Relaxed structures: Pnnm Zr2Se(010) on P63/mmc Ho(10-11)

3 cells of Zr2Se(010) on 6 of Ho(10-11), with [001] along [1-543]; the film is strained by +3.2% and −3.4% in the plane and +0.0% along its normal. The learned potential PET-MAD placed the film on the substrate, for up to three pairs of terminations. DFT then relaxed up to 6 Å on each side of the interface, with the rest of the substrate held and the rest of the film rigid, and the same atoms of each slab alone.

The interface (60 Ho, 36 Se and 72 Zr atoms), relaxed in r2SCAN+rVV10:
168
Lattice="-8.9868 6.358 0 -3.5947 -12.7161 0 0 0 40.96" pbc="T T F"
Ho -3.591 -11.705 6.556
Ho -8.983 -5.347 6.556
Ho -5.389 -5.347 6.556
Ho -1.794 -5.347 6.556
Ho -7.186 1.011 6.556
Ho -3.591 1.012 6.556
Ho -7.192 -8.29 6.997
Ho -3.597 -8.29 6.997
Ho -8.989 -1.932 6.997
Ho -5.394 -1.932 6.997
Ho -1.8 -1.932 6.997
Ho -7.192 4.426 6.997
Ho -5.392 -10.222 9.189
Ho -10.784 -3.864 9.189
Ho -7.189 -3.864 9.189
Ho -3.595 -3.864 9.189
Ho -8.987 2.494 9.189
Ho -5.392 2.494 9.189
Ho -8.988 -6.803 9.664
Ho -5.393 -6.804 9.664
Ho -10.785 -0.445 9.664
Ho -7.191 -0.445 9.664
Ho -3.596 -0.446 9.664
Ho -8.988 5.913 9.664
Ho -7.189 -8.706 12.021
Ho -3.595 -8.706 12.021
Ho -8.987 -2.348 12.021
Ho -5.392 -2.348 12.021
Ho -1.797 -2.348 12.021
Ho -7.189 4.01 12.021
Ho -10.784 -5.273 12.473
Ho -7.189 -5.273 12.473
Ho -3.595 -5.273 12.473
Ho -8.987 1.085 12.473
Ho -5.392 1.085 12.473
Ho -1.797 1.085 12.473
Ho -9.097 5.46 14.596
Ho -7.204 -0.807 14.735
Ho -10.859 -0.808 14.764
Ho -3.671 -0.774 14.762
Ho -5.3 -7.285 14.947
Ho -7.145 -10.115 14.953
Ho -8.929 -7.093 14.998
Ho -5.338 -3.784 15.043
Ho -1.867 -3.741 15.063
Ho -3.369 -10.352 15.198
Ho -8.874 -3.656 15.163
Ho -7.194 2.629 15.158
Ho -1.819 0.968 17.537
Ho -3.596 -5.358 17.628
Ho -7.735 5.271 17.57
Ho -9.537 -1.069 17.808
Ho -4.684 3.281 17.779
Ho -6.675 -3.043 17.871
Ho -6.467 0.338 17.945
Ho -3.599 -1.929 18.012
Ho -3.85 -8.818 18.145
Ho -6.79 -6.625 18.102
Ho -9.562 2.339 18.101
Ho -9.847 -4.671 18.233
Se -1.101 -1.298 19.287
Se -4.056 0.832 19.318
Se -7.078 2.974 19.313
Zr -3.362 -11.671 20.132
Zr -6.271 -9.617 20.221
Zr -9.325 -7.442 20.184
Se -4.867 -7.18 20.322
Se -10.853 -2.931 20.342
Se -7.846 -5.062 20.365
Zr -2.228 -6.48 20.483
Zr -5.204 -4.38 20.466
Zr -8.223 -2.277 20.563
Zr -5.429 -1.263 20.632
Zr -8.391 0.823 20.62
Zr -2.442 -3.38 20.681
Zr -2.429 0.022 21.394
Zr -5.425 2.17 21.38
Zr -8.439 4.282 21.381
Zr -9.98 -5.061 22.149
Zr -3.958 -9.284 22.157
Zr -6.968 -7.173 22.154
Zr -4.029 -5.837 22.977
Zr -7.019 -3.739 22.996
Zr -4.207 -2.63 23.031
Zr -10.031 -1.606 22.995
Zr -7.201 -0.518 23.03
Zr -10.187 1.601 23.027
Se -1.608 -2.022 23.088
Se -4.601 0.111 23.077
Se -7.593 2.228 23.069
Zr -3.71 -12.363 23.496
Zr -6.699 -10.238 23.498
Zr -9.696 -8.12 23.496
Se -5.241 -7.961 24.168
Se -8.241 -5.849 24.167
Se -11.235 -3.733 24.174
Se -2.209 -6.454 25.044
Se -5.205 -4.335 25.044
Se -8.2 -2.215 25.044
Zr -2.728 -0.328 24.969
Zr -5.724 1.792 24.969
Zr -8.72 3.911 24.969
Zr -2.636 -3.74 25.643
Zr -5.632 -1.621 25.643
Zr -8.627 0.499 25.643
Zr -4.437 -10.101 25.792
Zr -7.433 -7.981 25.792
Zr -10.428 -5.862 25.792
Se -0.413 -0.1 26.393
Se -3.408 2.019 26.393
Se -6.404 4.139 26.393
Zr -4.523 -6.675 26.468
Zr -7.519 -4.556 26.468
Zr -10.514 -2.436 26.468
Se -3.435 -1.615 27.276
Se -6.431 0.505 27.276
Se -9.426 2.624 27.276
Zr -1.906 -5.978 27.923
Zr -4.902 -3.859 27.923
Zr -7.897 -1.739 27.923
Zr -5.98 -9.001 28.43
Se -3.385 -8.341 28.419
Zr -8.975 -6.881 28.43
Se -6.381 -6.222 28.419
Zr -11.971 -4.762 28.43
Se -9.376 -4.102 28.419
Zr -2.225 0.496 28.444
Zr -5.221 2.616 28.444
Zr -8.216 4.735 28.444
Zr -2.204 -3.041 29.292
Zr -5.2 -0.922 29.292
Zr -8.196 1.198 29.292
Zr -4.177 -6.168 30.011
Zr -7.173 -4.049 30.011
Zr -10.168 -1.93 30.011
Zr -4.16 -9.73 30.903
Zr -7.156 -7.611 30.903
Zr -10.152 -5.491 30.903
Zr -0.43 -0.248 30.871
Zr -3.425 1.871 30.871
Zr -6.421 3.99 30.871
Se -3.015 -0.876 31.017
Se -6.011 1.243 31.017
Se -9.007 3.362 31.017
Zr -4.494 -3.231 31.405
Zr -7.489 -1.111 31.405
Zr -10.485 1.008 31.405
Se -2.968 -7.601 31.991
Se -5.963 -5.482 31.991
Se -8.959 -3.363 31.991
Zr -1.931 -2.6 32.923
Zr -4.927 -0.48 32.923
Zr -7.922 1.639 32.923
Se -6.051 -9.24 33.039
Se -9.046 -7.12 33.039
Se -12.042 -5.001 33.039
Zr -2.055 0.678 33.23
Zr -5.051 2.798 33.23
Zr -8.047 4.917 33.23
Zr -3.795 -5.525 33.594
Zr -6.79 -3.406 33.594
Zr -9.786 -1.287 33.594
Zr -3.621 -8.863 34.157
Zr -6.617 -6.744 34.157
Zr -9.613 -4.625 34.157
Se -4.249 -2.854 34.313
Se -7.245 -0.735 34.313
Se -10.24 1.384 34.313

The strained slab of Pnnm Zr2Se(010) alone (36 Se and 72 Zr atoms), relaxed in r2SCAN+rVV10:
108
Lattice="-8.9868 6.358 0 -3.5947 -12.7161 0 0 0 28" pbc="T T F"
Se -1.123 -1.232 6.537
Se -4.118 0.888 6.537
Se -7.114 3.008 6.537
Zr -3.363 -11.813 7.417
Zr -6.354 -9.697 7.42
Zr -9.357 -7.572 7.42
Se -4.866 -7.324 7.539
Se -7.862 -5.204 7.539
Se -10.857 -3.085 7.538
Zr -2.231 -6.605 7.668
Zr -5.227 -4.486 7.668
Zr -2.386 -3.338 7.709
Zr -8.222 -2.366 7.668
Zr -5.383 -1.218 7.709
Zr -8.377 0.901 7.708
Zr -2.433 0.087 8.567
Zr -5.427 2.209 8.567
Zr -8.425 4.327 8.567
Zr -3.985 -9.373 9.289
Zr -6.983 -7.255 9.289
Zr -9.978 -5.134 9.289
Zr -4.031 -5.887 10.099
Zr -7.027 -3.768 10.099
Zr -4.212 -2.656 10.101
Zr -10.022 -1.648 10.099
Zr -7.207 -0.536 10.102
Zr -10.202 1.583 10.102
Se -1.614 -2.027 10.217
Se -4.609 0.092 10.216
Se -7.604 2.212 10.216
Zr -3.708 -12.375 10.638
Zr -6.703 -10.256 10.638
Zr -9.699 -8.136 10.638
Se -5.236 -7.998 11.309
Se -8.231 -5.879 11.309
Se -11.227 -3.76 11.31
Zr -2.734 -0.358 12.103
Zr -5.729 1.762 12.103
Zr -8.725 3.881 12.103
Se -2.214 -6.484 12.178
Se -5.21 -4.365 12.178
Se -8.206 -2.245 12.178
Zr -2.641 -3.77 12.776
Zr -5.637 -1.651 12.776
Zr -8.633 0.468 12.776
Zr -4.442 -10.131 12.926
Zr -7.438 -8.012 12.926
Zr -10.433 -5.892 12.926
Se -0.418 -0.13 13.527
Se -3.414 1.989 13.527
Se -6.409 4.109 13.527
Zr -4.528 -6.705 13.602
Zr -7.524 -4.586 13.602
Zr -10.52 -2.466 13.602
Se -3.44 -1.645 14.41
Se -6.436 0.475 14.41
Se -9.431 2.594 14.41
Zr -1.911 -6.008 15.057
Zr -4.907 -3.889 15.057
Zr -7.902 -1.769 15.057
Zr -5.985 -9.031 15.563
Se -3.39 -8.371 15.553
Zr -8.981 -6.912 15.563
Se -6.386 -6.252 15.553
Zr -11.976 -4.792 15.563
Se -9.382 -4.133 15.553
Zr -2.231 0.466 15.578
Zr -5.226 2.585 15.578
Zr -8.222 4.705 15.578
Zr -2.21 -3.071 16.426
Zr -5.205 -0.952 16.426
Zr -8.201 1.168 16.426
Zr -4.182 -6.199 17.144
Zr -7.178 -4.079 17.144
Zr -10.174 -1.96 17.144
Zr -4.166 -9.76 18.037
Zr -7.161 -7.641 18.037
Zr -10.157 -5.521 18.037
Zr -0.435 -0.279 18.005
Zr -3.43 1.841 18.005
Zr -6.426 3.96 18.005
Se -3.021 -0.907 18.15
Se -6.016 1.213 18.15
Se -9.012 3.332 18.15
Zr -4.499 -3.261 18.539
Zr -7.495 -1.141 18.539
Zr -10.49 0.978 18.539
Se -2.973 -7.631 19.125
Se -5.969 -5.512 19.125
Se -8.964 -3.393 19.125
Zr -1.937 -2.63 20.057
Zr -4.932 -0.51 20.057
Zr -7.928 1.609 20.057
Se -6.056 -9.27 20.173
Se -9.052 -7.15 20.173
Se -12.047 -5.031 20.173
Zr -2.061 0.648 20.363
Zr -5.056 2.768 20.363
Zr -8.052 4.887 20.363
Zr -3.8 -5.556 20.728
Zr -6.795 -3.436 20.728
Zr -9.791 -1.317 20.728
Zr -3.627 -8.894 21.291
Zr -6.622 -6.774 21.291
Zr -9.618 -4.655 21.291
Se -4.254 -2.884 21.447
Se -7.25 -0.765 21.447
Se -10.246 1.354 21.447

The interface (60 Ho, 36 Se and 72 Zr atoms), relaxed in r2SCAN+rVV10:
168
Lattice="-8.9868 6.358 0 -3.5947 -12.7161 0 0 0 43.2" pbc="T T F"
Ho -3.591 -11.705 7.409
Ho -8.983 -5.347 7.409
Ho -5.389 -5.347 7.409
Ho -1.794 -5.347 7.409
Ho -7.186 1.011 7.409
Ho -3.591 1.012 7.409
Ho -7.192 -8.29 7.85
Ho -3.597 -8.29 7.85
Ho -8.989 -1.932 7.85
Ho -5.394 -1.932 7.85
Ho -1.8 -1.932 7.85
Ho -7.192 4.426 7.85
Ho -5.392 -10.222 10.042
Ho -10.784 -3.864 10.042
Ho -7.189 -3.864 10.042
Ho -3.595 -3.864 10.042
Ho -8.987 2.494 10.042
Ho -5.392 2.494 10.042
Ho -8.988 -6.803 10.517
Ho -5.393 -6.804 10.517
Ho -10.785 -0.445 10.517
Ho -7.191 -0.445 10.517
Ho -3.596 -0.446 10.517
Ho -8.988 5.913 10.517
Ho -7.189 -8.706 12.873
Ho -3.595 -8.706 12.873
Ho -8.987 -2.348 12.873
Ho -5.392 -2.348 12.873
Ho -1.797 -2.348 12.873
Ho -7.189 4.01 12.873
Ho -10.784 -5.273 13.326
Ho -7.189 -5.273 13.326
Ho -3.595 -5.273 13.326
Ho -8.987 1.085 13.326
Ho -5.392 1.085 13.326
Ho -1.797 1.085 13.326
Ho -7.336 -0.896 15.401
Ho -10.682 -0.766 15.468
Ho -9.054 -7.284 15.63
Ho -5.319 -3.7 15.706
Ho -5.555 -7.166 15.788
Ho -3.669 -0.78 15.805
Ho -8.9 5.64 15.811
Ho -8.934 -3.987 15.894
Ho -1.584 -3.621 15.867
Ho -7.051 -10.121 16.023
Ho -7.035 2.446 16.042
Ho -3.506 -9.966 16.117
Ho -9.098 0.757 18.212
Ho -3.368 -6.785 18.297
Ho -6.568 -4.822 18.343
Ho -6.272 -1.491 18.323
Ho -3.491 -3.516 18.393
Ho -9.457 -2.38 18.437
Ho -1.966 -0.26 18.918
Ho -11.192 -5.304 18.951
Ho -5.028 1.707 19.03
Ho -8.001 3.969 18.972
Ho -5.368 -9.448 19.057
Ho -8.311 -7.534 19.062
Zr -5.552 -6.565 20.744
Zr -8.523 -4.474 20.723
Zr -2.592 -8.711 20.761
Se -3.08 -2.39 20.835
Se -6.085 -0.342 20.85
Se -9.096 1.846 20.794
Zr -2.669 -5.168 21.291
Zr -5.671 -3.096 21.29
Zr -8.686 -0.908 21.261
Zr -4.502 -11.629 21.632
Zr -10.502 -7.388 21.642
Zr -7.52 -9.513 21.652
Se -4.92 -8.887 22.093
Se -7.9 -6.771 22.085
Se -10.887 -4.659 22.064
Zr -6.758 2.069 22.148
Zr -0.747 -2.166 22.169
Zr -3.745 -0.035 22.161
Se -7.833 -3.016 22.936
Se -10.823 -0.908 22.939
Se -4.821 -5.153 22.955
Zr -3.357 -2.881 23.639
Zr -6.362 -0.759 23.648
Zr -9.354 1.359 23.631
Zr -5.887 -10.496 24.146
Zr -8.878 -8.372 24.15
Zr -11.867 -6.254 24.145
Se -1.879 -0.505 24.086
Se -4.886 1.613 24.084
Se -7.871 3.726 24.085
Zr -3.035 -9.381 24.158
Zr -6.033 -7.257 24.168
Zr -9.027 -5.132 24.161
Zr -3.046 -5.851 24.965
Zr -6.051 -3.728 24.959
Zr -9.044 -1.606 24.963
Zr -4.057 -0.541 25.749
Zr -1.063 -2.661 25.752
Zr -7.058 1.576 25.753
Zr -4.678 -11.88 26.598
Zr -7.674 -9.761 26.598
Zr -4.839 -8.668 26.612
Zr -10.669 -7.642 26.598
Zr -7.835 -6.548 26.612
Se -5.238 -5.891 26.624
Zr -10.83 -4.429 26.612
Se -8.234 -3.771 26.624
Se -11.229 -1.652 26.624
Zr -3.76 -3.52 27.117
Zr -6.756 -1.401 27.117
Zr -9.751 0.718 27.117
Se -2.294 -1.277 27.764
Se -5.289 0.843 27.764
Se -8.285 2.962 27.764
Se -5.862 -10.356 28.649
Se -8.858 -8.237 28.649
Zr -3.382 -6.346 28.569
Se -11.853 -6.117 28.649
Zr -6.377 -4.226 28.569
Zr -9.373 -2.107 28.569
Zr -3.294 -9.763 29.249
Zr -6.289 -7.643 29.249
Zr -9.285 -5.524 29.249
Zr -1.493 -3.406 29.394
Zr -4.489 -1.287 29.394
Zr -7.484 0.833 29.394
Se -4.063 -4.001 29.992
Se -7.059 -1.882 29.992
Se -10.054 0.237 29.992
Zr -1.585 0.022 30.072
Zr -4.581 2.141 30.072
Zr -7.576 4.261 30.072
Se -4.094 -7.634 30.839
Se -7.09 -5.515 30.839
Se -10.085 -3.395 30.839
Zr -5.555 -9.89 31.511
Zr -8.551 -7.77 31.511
Zr -11.546 -5.651 31.511
Se -3.463 0.461 31.967
Se -6.458 2.58 31.967
Se -9.454 4.699 31.967
Zr -2.889 -5.544 32.075
Zr -5.885 -3.425 32.075
Zr -3.055 -2.297 32.051
Zr -8.88 -1.305 32.075
Zr -6.051 -0.178 32.051
Zr -9.046 1.942 32.051
Zr -2.843 -8.985 32.867
Zr -5.838 -6.866 32.867
Zr -8.834 -4.747 32.867
Zr -1.251 0.49 33.586
Zr -4.246 2.61 33.586
Zr -7.242 4.729 33.586
Zr -1.18 -2.962 34.439
Zr -4.176 -0.842 34.439
Zr -7.171 1.277 34.439
Zr -4.047 -4.118 34.479
Zr -7.043 -1.998 34.479
Zr -10.039 0.121 34.479
Se -3.685 -6.905 34.58
Se -6.681 -4.786 34.58
Se -9.676 -2.667 34.58
Zr -5.185 -9.29 34.764
Zr -8.18 -7.17 34.764
Zr -11.176 -5.051 34.764
Se -2.947 1.273 35.623
Se -5.943 3.392 35.623
Se -8.938 5.511 35.623

The strained slab of Pnnm Zr2Se(010) alone (36 Se and 72 Zr atoms), relaxed in r2SCAN+rVV10:
108
Lattice="-8.9868 6.358 0 -3.5947 -12.7161 0 0 0 28" pbc="T T F"
Se -3.14 -2.573 6.542
Se -6.135 -0.453 6.542
Se -9.131 1.667 6.542
Zr -2.497 -8.592 6.682
Zr -5.493 -6.474 6.682
Zr -8.488 -4.355 6.682
Zr -2.7 -5.268 7.189
Zr -5.696 -3.148 7.189
Zr -8.692 -1.028 7.189
Zr -4.561 -11.762 7.56
Zr -7.556 -9.643 7.56
Zr -10.552 -7.523 7.56
Se -4.93 -8.903 7.868
Se -7.925 -6.784 7.868
Se -10.921 -4.664 7.867
Zr -0.815 -2.279 7.93
Zr -3.81 -0.16 7.93
Zr -6.806 1.96 7.931
Se -4.837 -5.179 8.85
Se -7.833 -3.06 8.85
Se -10.828 -0.941 8.851
Zr -3.369 -2.904 9.438
Zr -6.365 -0.785 9.438
Zr -9.361 1.335 9.438
Se -1.889 -0.548 9.843
Se -4.884 1.571 9.843
Se -7.88 3.69 9.843
Zr -5.896 -10.534 9.96
Zr -3.053 -9.419 9.985
Zr -8.892 -8.415 9.96
Zr -6.048 -7.3 9.985
Zr -11.887 -6.296 9.96
Zr -9.044 -5.181 9.985
Zr -3.05 -5.867 10.838
Zr -6.045 -3.748 10.838
Zr -9.041 -1.629 10.838
Zr -1.059 -2.676 11.554
Zr -4.055 -0.556 11.554
Zr -7.05 1.563 11.554
Zr -4.683 -11.905 12.42
Zr -7.678 -9.786 12.42
Zr -4.844 -8.692 12.435
Zr -10.674 -7.666 12.42
Zr -7.84 -6.573 12.435
Se -5.243 -5.915 12.447
Zr -10.835 -4.453 12.435
Se -8.238 -3.796 12.447
Se -11.234 -1.677 12.447
Zr -3.765 -3.545 12.94
Zr -6.76 -1.425 12.94
Zr -9.756 0.694 12.94
Se -2.298 -1.301 13.587
Se -5.294 0.818 13.587
Se -8.289 2.938 13.587
Zr -3.386 -6.37 14.392
Zr -6.382 -4.251 14.392
Zr -9.377 -2.131 14.392
Se -5.867 -10.38 14.472
Se -8.862 -8.261 14.472
Se -11.858 -6.142 14.472
Zr -3.299 -9.787 15.072
Zr -6.294 -7.668 15.072
Zr -9.29 -5.549 15.072
Zr -1.498 -3.43 15.216
Zr -4.494 -1.311 15.216
Zr -7.489 0.808 15.216
Se -4.068 -4.026 15.815
Se -7.063 -1.907 15.815
Se -10.059 0.213 15.815
Zr -1.59 -0.002 15.895
Zr -4.585 2.117 15.895
Zr -7.581 4.236 15.895
Se -4.099 -7.658 16.661
Se -7.094 -5.539 16.661
Se -10.09 -3.42 16.661
Zr -5.56 -9.914 17.333
Zr -8.555 -7.795 17.333
Zr -11.551 -5.676 17.333
Se -3.467 0.436 17.79
Se -6.463 2.555 17.79
Se -9.459 4.675 17.79
Zr -2.894 -5.568 17.898
Zr -5.889 -3.449 17.898
Zr -3.06 -2.321 17.874
Zr -8.885 -1.33 17.898
Zr -6.055 -0.202 17.874
Zr -9.051 1.917 17.874
Zr -2.847 -9.01 18.69
Zr -5.843 -6.89 18.69
Zr -8.838 -4.771 18.69
Zr -1.256 0.466 19.409
Zr -4.251 2.585 19.409
Zr -7.247 4.705 19.409
Zr -4.052 -4.142 20.302
Zr -1.185 -2.986 20.261
Zr -7.048 -2.023 20.302
Zr -4.18 -0.867 20.261
Zr -10.043 0.097 20.302
Zr -7.176 1.252 20.261
Se -3.69 -6.93 20.402
Se -6.685 -4.811 20.402
Se -9.681 -2.691 20.402
Zr -5.189 -9.314 20.586
Zr -8.185 -7.195 20.586
Zr -11.181 -5.075 20.586
Se -2.952 1.248 21.446
Se -5.947 3.367 21.446
Se -8.943 5.487 21.446
